Relaxed point defects in Si10AlPC12 (P3)

Each is one defect in a periodic cell, named by the atoms that it adds and removes. Nearby atoms may have rearranged, and its site needn't be the most stable one. Unless it was free, the lattice is the bulk crystal's, which may come from another functional.

One interstitial Si atom (Al4C48P4Si41, charge +4), relaxed in r2SCAN:
97
Lattice="0 0 10.0718 10.6804 0 0 5.3402 9.2495 0" pbc="T T T"
Si 8.032 4.635 0.002
Si 13.335 4.641 0.004
Si 15.995 9.242 0.009
Si 4.481 1.567 1.253
C 2.711 1.543 1.803
C 8.048 1.54 1.823
C 5.323 6.152 1.813
C 10.665 6.179 1.816
C 5.315 0.056 1.871
C 5.306 3.021 1.929
C 8.007 4.604 1.883
C 13.327 4.661 1.889
C 7.985 7.668 1.948
C 5.359 9.247 1.89
C 10.7 3.086 1.956
C 13.344 7.73 1.952
Si 8.938 3.095 2.53
Si 6.245 4.636 2.514
Si 11.549 4.623 2.534
Si 8.877 6.151 2.526
Si 14.215 6.202 2.526
Si 6.224 7.699 2.53
Si 11.603 7.682 2.533
Si 14.262 9.226 2.533
Si 11.508 1.551 2.556
Si 3.488 3.237 2.645
Si 8.816 9.094 2.631
Si 6.389 1.549 2.65
C 8.903 0.009 4.416
C 0.906 1.535 4.425
C 8.893 3.075 4.414
C 6.217 4.617 4.395
C 11.565 4.639 4.417
C 3.56 6.165 4.411
C 8.901 6.156 4.41
C 6.216 7.696 4.414
C 11.55 7.714 4.409
C 3.554 0.001 4.453
C 6.25 1.539 4.468
C 3.546 3.09 4.463
Si 10.677 3.089 5.045
Si 8.013 4.618 5.029
Si 5.329 6.166 5.027
Si 10.669 6.163 5.032
Si 13.352 7.711 5.04
Si 5.339 9.24 5.04
Si 2.659 1.539 5.058
Si 8.049 1.539 5.06
Si 5.345 3.096 5.069
Si 13.327 4.658 5.06
Si 7.989 7.675 5.061
Si 10.683 9.238 5.06
C 0 0 6.919
C 2.677 1.541 6.931
C 8.023 1.538 6.91
C 8.011 4.625 6.913
C 13.34 4.632 6.93
C 5.338 6.167 6.89
C 10.679 6.166 6.894
C 10.681 9.247 6.95
C 5.347 3.094 6.989
C 10.677 3.081 6.952
C 8.002 7.699 6.959
C 13.35 7.705 6.95
Si 1.765 0.006 7.528
Si 7.144 0.017 7.534
Si 4.447 1.535 7.515
Si 1.786 3.087 7.531
Si 7.179 3.074 7.535
Si 9.789 4.649 7.542
Si 4.43 4.68 7.534
Si 7.092 6.14 7.546
Si 4.474 7.698 7.542
Si 9.799 7.674 7.53
Si 9.78 1.524 7.554
Si 12.431 6.159 7.552
C 1.732 0.106 9.424
C 7.128 0.127 9.429
C 9.688 1.452 9.448
C 7.293 3.034 9.43
C 1.882 3.053 9.428
C 4.399 4.801 9.427
C 9.773 4.753 9.436
C 7.004 6.067 9.44
C 12.346 6.084 9.445
C 9.894 7.617 9.425
C 4.577 7.665 9.437
C 4.34 1.455 9.505
P 2.516 1.54 9.947
Al 5.438 3.259 9.875
P 8.027 1.539 10.044
P 10.679 6.141 10.042
P 5.335 6.19 10.04
Si 10.759 9.103 9.952
Al 10.65 3.086 10.065
Al 7.992 7.686 10.055
Al 13.369 7.688 10.06

One interstitial Si atom (Al4C48P4Si41, charge +3, atomic moments summing to 0.3 μB), loosely relaxed in r2SCAN:
97
Lattice="0 0 10.0718 10.6804 0 0 5.3402 9.2495 0" pbc="T T T"
Si 8.032 4.636 0.008
Si 13.334 4.639 0.006
Si 15.994 9.241 0.013
Si 4.516 1.575 1.237
C 2.735 1.538 1.797
C 8.052 1.539 1.82
C 5.321 6.157 1.811
C 10.665 6.172 1.816
C 0.018 0 1.893
C 5.307 0.029 1.887
C 5.306 3.046 1.943
C 8.001 4.606 1.889
C 13.321 4.663 1.884
C 7.979 7.662 1.947
C 10.701 3.078 1.96
C 13.335 7.727 1.959
Si 11.527 1.548 2.547
Si 8.936 3.092 2.526
Si 6.225 4.633 2.521
Si 11.549 4.619 2.522
Si 8.877 6.155 2.524
Si 14.213 6.195 2.523
Si 6.223 7.7 2.52
Si 11.583 7.683 2.542
Si 14.256 9.227 2.53
Si 6.377 1.549 2.615
Si 3.518 3.264 2.644
Si 8.842 9.073 2.629
C 8.903 0.009 4.415
C 0.902 1.534 4.419
C 6.249 1.538 4.449
C 8.893 3.075 4.413
C 6.221 4.619 4.404
C 11.564 4.639 4.412
C 3.559 6.163 4.41
C 8.901 6.157 4.411
C 6.215 7.695 4.41
C 11.553 7.711 4.419
C 3.551 0.001 4.456
C 3.541 3.085 4.465
Si 10.678 3.088 5.042
Si 8.014 4.619 5.03
Si 5.33 6.164 5.026
Si 10.67 6.163 5.033
Si 13.353 7.709 5.039
Si 5.339 9.24 5.037
Si 2.656 1.538 5.055
Si 8.042 1.539 5.053
Si 5.344 3.092 5.062
Si 13.328 4.653 5.058
Si 7.99 7.679 5.061
Si 10.682 9.24 5.054
C 5.341 0.001 6.946
C 2.671 1.54 6.927
C 8.02 1.538 6.906
C 8.012 4.625 6.913
C 13.34 4.634 6.93
C 5.338 6.167 6.891
C 10.678 6.167 6.897
C 13.35 7.705 6.948
C 16.017 9.248 6.918
C 5.346 3.092 6.983
C 10.676 3.081 6.951
C 8.003 7.696 6.962
Si 1.764 0.006 7.531
Si 7.142 0.016 7.536
Si 4.44 1.535 7.516
Si 1.786 3.087 7.533
Si 7.176 3.075 7.537
Si 9.789 4.649 7.547
Si 4.432 4.676 7.539
Si 4.471 7.697 7.546
Si 9.803 7.679 7.538
Si 9.777 1.524 7.557
Si 7.092 6.139 7.55
Si 12.433 6.162 7.554
C 1.727 0.1 9.425
C 7.131 0.122 9.426
C 9.682 1.452 9.45
C 7.294 3.041 9.427
C 1.878 3.057 9.427
C 4.406 4.796 9.431
C 9.774 4.754 9.439
C 7.008 6.069 9.442
C 12.35 6.088 9.444
C 9.905 7.629 9.432
C 4.574 7.665 9.438
C 4.321 1.46 9.488
P 2.526 1.539 9.933
Al 5.439 3.238 9.895
P 8.014 1.54 10.048
P 10.682 6.143 10.046
P 5.336 6.19 10.042
Si 10.761 9.132 9.976
Al 10.652 3.087 10.07
Al 7.996 7.69 10.06
Al 13.366 7.689 10.067

One interstitial P atom (Al4C48P5Si40, charge +5), loosely relaxed in r2SCAN:
97
Lattice="0 0 10.0718 10.6804 0 0 5.3402 9.2495 0" pbc="T T T"
Si 2.686 4.65 0.001
P 7.135 9.183 1.245
C 2.626 1.431 1.76
C 8.041 1.544 1.809
C 5.325 6.129 1.817
C 10.685 6.187 1.805
C 5.466 9.229 1.845
C 5.391 0.001 1.884
C 10.665 3.118 1.942
C 2.66 4.601 1.886
C 7.997 4.64 1.875
C 13.378 7.697 1.944
C 7.951 7.809 1.916
C 5.341 3.059 1.951
Si 6.247 1.555 2.535
Si 8.904 3.109 2.525
Si 6.228 4.584 2.529
Si 11.568 4.627 2.53
Si 8.915 6.133 2.506
Si 14.216 6.155 2.533
Si 11.615 7.71 2.526
Si 14.174 9.227 2.539
Si 11.483 1.692 2.631
Si 3.629 3.168 2.576
Si 6.144 7.554 2.662
Si 9.088 9.243 2.651
C 8.924 0.011 4.404
C 0.9 1.543 4.449
C 6.253 1.535 4.413
C 3.552 3.07 4.426
C 8.897 3.087 4.406
C 6.231 4.628 4.41
C 11.57 4.639 4.409
C 3.572 6.154 4.413
C 8.905 6.183 4.383
C 11.576 7.707 4.407
C 3.58 0.006 4.463
C 6.223 7.691 4.471
Si 8.022 1.554 5.03
Si 5.359 3.076 5.047
Si 8.008 4.624 5.024
Si 13.343 4.632 5.042
Si 10.694 6.175 5.023
Si 13.357 7.697 5.039
Si 5.392 0.001 5.061
Si 10.676 0.003 5.057
Si 2.68 1.547 5.055
Si 10.666 3.118 5.059
Si 5.325 6.126 5.058
Si 8.028 7.693 5.064
C 5.362 0.004 6.928
C 2.671 1.531 6.932
C 8.02 1.54 6.89
C 2.678 4.621 6.917
C 8.018 4.621 6.906
C 5.338 6.153 6.905
C 10.689 6.166 6.885
C 13.356 7.707 6.946
C 5.347 3.083 6.95
C 10.682 3.093 6.956
C 8.026 7.688 6.991
C 5.344 9.246 6.952
Si 7.141 0.027 7.547
Si 4.463 1.532 7.525
Si 9.764 1.553 7.525
Si 1.798 3.093 7.522
Si 7.152 3.069 7.537
Si 9.789 4.663 7.542
Si 7.088 6.11 7.529
Si 12.448 6.147 7.537
Si 4.46 7.671 7.527
Si 9.866 7.696 7.528
Si 7.125 9.245 7.478
Si 4.449 4.639 7.552
C 7.118 0.14 9.44
C 4.385 1.467 9.422
C 9.668 1.501 9.421
C 7.251 3.035 9.433
C 1.903 3.074 9.417
C 4.433 4.756 9.446
C 9.771 4.776 9.434
C 6.996 6.042 9.428
C 12.367 6.077 9.434
C 4.562 7.636 9.424
C 9.986 7.669 9.426
C 1.767 0.144 9.551
Al 8.123 7.535 9.813
Si 10.507 0.005 9.934
P 2.76 1.687 9.932
P 7.994 1.555 10.035
Al 10.676 3.111 10.048
P 5.333 6.152 10.038
P 10.71 6.157 10.034
Si 5.376 0.009 10.071
Al 5.367 3.109 10.057
Si 8.019 4.602 10.066
Al 13.327 7.7 10.051

One interstitial P atom (Al4C48P5Si40, charge +4, atomic moments summing to 0.5 μB), loosely relaxed in r2SCAN:
97
Lattice="0 0 10.0718 10.6804 0 0 5.3402 9.2495 0" pbc="T T T"
Si 5.368 0.018 0.008
Si 13.365 4.657 0.01
P 7.023 8.969 1.144
C 2.668 1.52 1.806
C 8.045 1.542 1.807
C 5.323 6.125 1.819
C 10.685 6.189 1.805
C 0.101 0.001 1.864
C 5.377 0.01 1.889
C 10.678 3.119 1.949
C 8.006 4.628 1.878
C 13.347 4.625 1.89
C 13.369 7.702 1.948
C 7.982 7.78 1.943
C 5.353 3.071 1.957
Si 6.244 1.56 2.53
Si 8.921 3.1 2.523
Si 6.234 4.577 2.528
Si 11.575 4.63 2.526
Si 8.915 6.128 2.501
Si 14.207 6.161 2.531
Si 11.602 7.721 2.524
Si 14.187 9.225 2.527
Si 3.695 0.042 2.619
Si 11.549 1.685 2.603
Si 3.611 3.144 2.555
Si 6.146 7.535 2.67
C 8.926 0.014 4.398
C 6.254 1.54 4.413
C 0.91 1.55 4.446
C 3.558 3.081 4.431
C 8.902 3.088 4.406
C 6.235 4.634 4.411
C 11.576 4.644 4.409
C 3.574 6.16 4.413
C 8.908 6.183 4.383
C 11.574 7.713 4.407
C 3.577 0.018 4.458
C 6.224 7.692 4.474
Si 10.682 0.014 5.049
Si 8.023 1.556 5.025
Si 5.354 3.081 5.047
Si 8.012 4.625 5.022
Si 13.351 4.631 5.041
Si 10.697 6.177 5.019
Si 13.357 7.703 5.033
Si 5.38 0.008 5.052
Si 2.684 1.556 5.062
Si 10.678 3.114 5.052
Si 5.325 6.128 5.061
Si 8.033 7.703 5.058
C 5.36 0.008 6.926
C 2.672 1.532 6.943
C 8.021 1.54 6.887
C 2.677 4.624 6.92
C 8.021 4.619 6.905
C 5.335 6.153 6.907
C 10.689 6.167 6.883
C 13.351 7.71 6.94
C 5.343 9.247 6.945
C 5.348 3.084 6.954
C 10.687 3.095 6.956
C 8.026 7.689 6.99
Si 7.138 0.029 7.547
Si 4.458 1.534 7.543
Si 9.767 1.554 7.523
Si 1.803 3.092 7.54
Si 7.151 3.068 7.538
Si 9.792 4.661 7.542
Si 7.088 6.106 7.523
Si 12.448 6.149 7.538
Si 4.454 7.674 7.521
Si 9.866 7.7 7.526
Si 7.123 9.247 7.494
Si 4.447 4.637 7.556
C 7.114 0.139 9.44
C 4.384 1.476 9.436
C 9.67 1.501 9.42
C 7.254 3.031 9.432
C 1.91 3.082 9.43
C 4.433 4.755 9.448
C 9.771 4.775 9.435
C 6.992 6.02 9.418
C 12.366 6.082 9.432
C 4.546 7.627 9.414
C 9.985 7.67 9.424
C 1.772 0.158 9.533
Al 8.127 7.499 9.799
Si 15.834 9.241 9.925
P 7.995 1.552 10.035
P 2.763 1.698 10.009
P 5.332 6.151 10.04
P 10.712 6.159 10.035
Al 5.369 3.107 10.067
Al 10.686 3.11 10.059
Si 8.02 4.593 10.071
Al 13.32 7.7 10.056

C in place of one Al atom (Al3C49P4Si40, charge +1), loosely relaxed in r2SCAN:
96
Lattice="0 0 10.0718 10.6804 0 0 5.3402 9.2495 0" pbc="T T T"
Si 0.027 0.036 0.024
Si 5.343 -0.001 0.015
P 2.603 1.529 0.003
P 8.034 1.605 0.002
Al 5.327 3.084 0.003
C 10.678 3.081 0.041
Si 8.034 4.583 0.024
Si 13.309 4.625 0.023
P 10.726 6.114 0.002
Al 8.017 7.692 0.003
Al 13.363 7.717 0.003
C 10.68 3.082 1.676
C 2.667 1.536 1.827
C 8.011 1.544 1.826
C 5.341 6.163 1.825
C 10.686 6.161 1.826
C 2.677 4.622 1.891
C 8.009 4.63 1.891
C 5.337 9.243 1.891
C 10.682 9.248 1.894
C 5.34 3.081 1.964
C 8.011 7.707 1.964
C 13.35 7.706 1.963
Si 11.551 1.547 2.46
Si 6.214 1.553 2.523
Si 3.578 3.089 2.52
Si 8.914 3.095 2.461
Si 6.228 4.604 2.523
Si 11.574 4.602 2.461
Si 8.884 6.177 2.519
Si 14.226 6.176 2.522
Si 6.247 7.713 2.522
Si 11.589 7.715 2.523
Si 8.899 9.227 2.523
Si 14.238 9.227 2.519
C 3.558 0.017 4.422
C 8.899 0.005 4.413
C 6.248 1.533 4.422
C 11.567 1.556 4.365
C 3.554 3.076 4.414
C 8.915 3.078 4.365
C 6.239 4.633 4.421
C 11.559 4.611 4.366
C 3.566 6.152 4.42
C 8.908 6.163 4.413
C 6.217 7.708 4.421
C 11.556 7.695 4.423
Si 10.675 0.011 5.026
Si 8.027 1.541 5.024
Si 2.661 1.551 5.025
Si 5.345 3.08 5.039
Si 10.68 3.08 5.007
Si 2.664 4.611 5.027
Si 8.025 4.623 5.027
Si 10.677 6.149 5.024
Si 5.342 6.164 5.037
Si 8.009 7.71 5.039
Si 13.349 7.702 5.039
Si 10.681 9.248 5.044
C 10.68 0.017 6.934
C 2.65 1.551 6.911
C 8.033 1.553 6.911
C 10.682 3.081 6.901
C 8.03 4.614 6.935
C 13.337 4.611 6.934
C 10.683 6.139 6.911
C 5.343 6.165 6.907
C 10.682 9.247 6.938
C 5.339 3.08 6.955
C 8.014 7.704 6.955
C 13.352 7.708 6.955
Si 7.133 0.034 7.549
Si 4.417 1.53 7.549
Si 4.444 4.646 7.549
Si 7.109 6.144 7.549
Si 4.477 7.703 7.549
Si 9.82 7.679 7.549
Si 1.781 0.018 7.555
Si 9.802 1.573 7.561
Si 7.14 3.072 7.555
Si 12.428 3.073 7.56
Si 9.818 4.596 7.562
Si 12.446 6.152 7.555
C 1.765 0.111 9.446
C 7.151 0.166 9.44
C 4.293 1.48 9.44
C 7.229 3.042 9.447
C 4.402 4.746 9.438
C 7.043 6.056 9.439
C 12.376 6.091 9.447
C 9.927 7.599 9.439
C 4.588 7.692 9.439
C 9.84 1.704 9.53
C 12.301 3.041 9.529
C 9.913 4.499 9.531
P 5.342 6.164 10.054

C in place of one P atom (Al4C49P3Si40, charge -1), loosely relaxed in r2SCAN:
96
Lattice="0 0 10.0718 10.6804 0 0 5.3402 9.2495 0" pbc="T T T"
Si 0.053 0.038 0.009
Si 5.282 0.027 0.009
Si 2.677 4.561 0.009
Si 8.011 4.626 0.009
C 2.668 1.541 1.676
C 8.006 1.542 1.823
C 5.34 6.168 1.822
C 10.681 6.163 1.823
C 10.677 0.002 1.893
C 2.671 4.625 1.893
C 8.009 4.625 1.894
C 10.677 9.248 1.892
C 5.34 3.084 1.958
C 10.676 3.085 1.958
C 8.007 7.705 1.958
C 13.348 7.709 1.959
Si 3.539 0.008 2.469
Si 0.904 1.553 2.47
Si 6.207 1.551 2.512
Si 3.558 3.063 2.469
Si 8.917 3.091 2.514
Si 6.224 4.604 2.513
Si 11.571 4.601 2.512
Si 8.882 6.181 2.513
Si 14.221 6.172 2.512
Si 6.245 7.722 2.512
Si 11.578 7.72 2.512
Si 14.241 9.233 2.513
C 3.552 0.018 4.39
C 8.901 0.01 4.416
C 0.905 1.538 4.391
C 6.237 1.536 4.413
C 3.544 3.07 4.391
C 8.891 3.078 4.416
C 6.227 4.633 4.415
C 11.569 4.636 4.413
C 3.565 6.159 4.415
C 8.905 6.164 4.416
C 6.217 7.703 4.413
C 11.556 7.705 4.416
Si 0.008 0.007 5.032
Si 5.327 0.006 5.031
Si 2.668 1.542 5.022
Si 8.008 1.541 5.033
Si 5.328 3.077 5.036
Si 10.688 3.079 5.036
Si 2.669 4.614 5.032
Si 8.009 4.625 5.036
Si 5.339 6.166 5.032
Si 10.679 6.165 5.033
Si 8.007 7.719 5.036
Si 13.348 7.708 5.041
C 0.009 0.006 6.927
C 5.328 0.005 6.926
C 2.668 1.542 6.878
C 8.007 1.542 6.902
C 2.669 4.613 6.927
C 8.009 4.624 6.926
C 5.34 6.168 6.901
C 10.679 6.164 6.902
C 5.33 3.077 6.96
C 10.689 3.079 6.96
C 8.008 7.718 6.96
C 13.349 7.708 6.962
Si 7.105 0.029 7.556
Si 1.795 0.058 7.6
Si 4.391 1.525 7.599
Si 9.77 1.527 7.559
Si 1.823 3.041 7.6
Si 7.133 3.071 7.556
Si 4.447 4.649 7.56
Si 9.793 4.642 7.556
Si 12.442 6.139 7.557
Si 7.103 6.159 7.556
Si 4.482 7.705 7.556
Si 9.812 7.697 7.56
C 7.068 0.145 9.444
C 9.675 1.459 9.445
C 7.228 3.037 9.446
C 9.779 4.74 9.446
C 4.437 4.766 9.446
C 12.363 6.048 9.446
C 7.026 6.098 9.446
C 9.92 7.649 9.445
C 4.601 7.684 9.444
C 1.834 0.258 9.492
C 4.201 1.458 9.492
C 1.979 2.908 9.493
C 2.668 1.541 10.035
P 8 1.545 10.047
P 5.346 6.174 10.047
P 10.681 6.157 10.048
Al 5.293 3.054 10.064
Al 10.728 3.057 10.064
Al 13.348 7.708 10.063
Al 8.007 7.763 10.064

Al in place of one C atom (Al5C47P4Si40, charge -1), loosely relaxed in r2SCAN:
96
Lattice="0 0 10.0718 10.6804 0 0 5.3402 9.2495 0" pbc="T T T"
Si 2.701 4.631 0.027
Si 7.991 4.644 0.027
P 10.665 6.194 -0.001
Si 5.335 9.218 0.027
Si 10.682 9.247 0.016
C 2.692 1.523 1.821
C 7.987 1.528 1.82
C 5.34 6.162 1.825
C 10.684 6.188 1.821
C 10.68 3.08 1.92
C 2.692 4.633 1.889
C 7.99 4.635 1.888
C 5.339 9.222 1.889
C 10.681 9.248 1.898
C 5.337 3.08 1.96
C 8.011 7.703 1.96
C 13.35 7.708 1.96
Si 0.889 1.524 2.46
Si 6.206 1.55 2.527
Si 3.573 3.089 2.516
Si 8.887 3.088 2.46
Si 6.221 4.603 2.523
Si 11.583 4.628 2.461
Si 8.885 6.173 2.516
Si 14.227 6.181 2.524
Si 6.249 7.706 2.524
Si 11.59 7.721 2.528
Si 8.902 9.22 2.528
Si 14.239 9.229 2.516
C 0.928 1.487 4.325
C 8.837 3.073 4.324
C 11.595 4.68 4.326
C 3.565 -0.001 4.416
C 8.901 0.009 4.414
C 6.23 1.533 4.416
C 3.549 3.076 4.415
C 6.221 4.632 4.413
C 3.573 6.167 4.413
C 8.909 6.156 4.413
C 6.224 7.691 4.413
C 11.564 7.709 4.416
Si 10.679 3.08 4.753
Si 2.671 1.536 5.028
Si 8.009 1.54 5.028
Si 5.34 3.08 5.045
Si 8.007 4.62 5.029
Si 13.35 4.627 5.03
Si 5.341 6.162 5.035
Si 10.683 6.166 5.028
Si 8.01 7.703 5.045
Si 13.35 7.706 5.045
Si 5.343 9.243 5.029
Si 10.681 9.248 5.039
C 2.747 1.493 6.898
C 7.936 1.494 6.897
Al 10.68 3.079 6.933
C 2.753 4.672 6.919
C 7.929 4.67 6.919
C 5.34 6.162 6.893
C 10.68 6.256 6.897
C 5.341 9.145 6.918
C 10.681 9.247 6.916
C 5.35 3.079 6.96
C 8.007 7.713 6.959
C 13.345 7.698 6.959
Si 4.471 1.505 7.55
Si 4.491 4.663 7.547
Si 7.066 6.177 7.546
Si 4.465 7.646 7.546
Si 9.809 7.739 7.549
Si 12.424 9.247 7.549
Si 1.775 0.029 7.559
Si 9.654 1.303 7.636
Si 2.052 3.075 7.637
Si 7.155 3.068 7.56
Si 9.663 4.86 7.637
Si 12.435 6.142 7.559
C 7.086 0.116 9.44
C 4.366 1.448 9.442
C 4.449 4.758 9.44
C 7.005 6.092 9.44
C 4.571 7.64 9.44
C 9.913 7.678 9.441
C 1.758 0.142 9.451
C 9.649 1.386 9.519
C 1.986 3.034 9.519
C 7.261 3.03 9.451
C 9.732 4.822 9.518
C 12.347 6.07 9.452
Al 10.681 3.08 9.968
P 5.34 6.165 10.05
P 2.703 1.537 10.071
P 7.991 1.511 10.07
Al 5.346 3.079 10.066
Al 8.008 7.71 10.066
Al 13.346 7.701 10.066

P in place of one C atom (Al4C47P5Si40, charge +1), loosely relaxed in r2SCAN:
96
Lattice="0 0 10.0718 10.6804 0 0 5.3402 9.2495 0" pbc="T T T"
Al 5.341 3.079 -0.001
Si 2.691 4.635 0.023
Si 7.992 4.633 0.023
Al 8.01 7.706 -0.001
Al 13.35 7.703 -0.001
Si 5.344 9.224 0.023
Si 10.682 9.247 0.018
C 2.683 1.531 1.819
C 7.998 1.531 1.819
C 5.34 6.163 1.822
C 10.681 6.176 1.819
C 2.683 4.628 1.89
C 7.999 4.63 1.89
C 5.339 9.233 1.89
C 10.68 9.247 1.896
C 5.339 3.08 1.96
C 10.68 3.08 1.963
C 8.01 7.705 1.96
C 13.35 7.706 1.96
Si 0.89 1.523 2.478
Si 6.207 1.549 2.519
Si 3.578 3.089 2.514
Si 8.885 3.088 2.478
Si 6.221 4.604 2.518
Si 11.583 4.629 2.478
Si 8.882 6.176 2.513
Si 14.229 6.18 2.518
Si 6.247 7.707 2.518
Si 11.588 7.72 2.52
Si 8.903 9.221 2.52
Si 14.237 9.225 2.514
C 3.562 0.004 4.413
C 8.899 0.006 4.412
C 0.917 1.505 4.367
C 6.235 1.534 4.413
C 3.552 3.076 4.412
C 8.856 3.074 4.367
C 6.226 4.632 4.412
C 11.586 4.662 4.367
C 3.571 6.162 4.412
C 8.908 6.159 4.411
C 6.221 7.696 4.412
C 11.561 7.704 4.414
Si 10.68 3.08 4.745
Si 2.683 1.537 5.022
Si 8.004 1.529 5.022
Si 5.343 3.08 5.037
Si 2.682 4.625 5.022
Si 8.003 4.631 5.022
Si 5.34 6.163 5.026
Si 10.676 6.174 5.022
Si 8.008 7.707 5.036
Si 13.348 7.702 5.037
Si 5.336 9.236 5.022
Si 10.681 9.247 5.028
C 2.712 1.516 6.898
C 7.97 1.515 6.898
P 10.681 3.08 6.918
C 2.713 4.647 6.919
C 7.968 4.646 6.92
C 5.34 6.163 6.891
C 10.68 6.211 6.898
C 5.341 9.197 6.92
C 10.681 9.246 6.914
C 5.346 3.079 6.956
C 8.009 7.709 6.955
C 13.347 7.7 6.955
Si 1.782 0.019 7.565
Si 7.091 0 7.555
Si 9.66 1.327 7.623
Si 4.464 1.51 7.555
Si 2.031 3.072 7.623
Si 7.141 3.068 7.565
Si 4.483 4.659 7.554
Si 9.674 4.841 7.623
Si 7.073 6.172 7.554
Si 12.442 6.152 7.565
Si 4.468 7.659 7.554
Si 9.809 7.73 7.554
C 1.759 0.135 9.448
C 7.094 0.124 9.442
C 4.356 1.45 9.443
C 7.254 3.032 9.449
C 4.44 4.757 9.442
C 7.01 6.084 9.442
C 12.353 6.074 9.45
C 4.576 7.649 9.442
C 9.917 7.667 9.442
C 9.67 1.423 9.479
C 1.944 3.033 9.478
C 9.754 4.785 9.478
P 2.69 1.528 10.063
P 7.99 1.528 10.063
Al 10.681 3.08 10.051
P 5.34 6.164 10.052
P 10.68 6.187 10.063
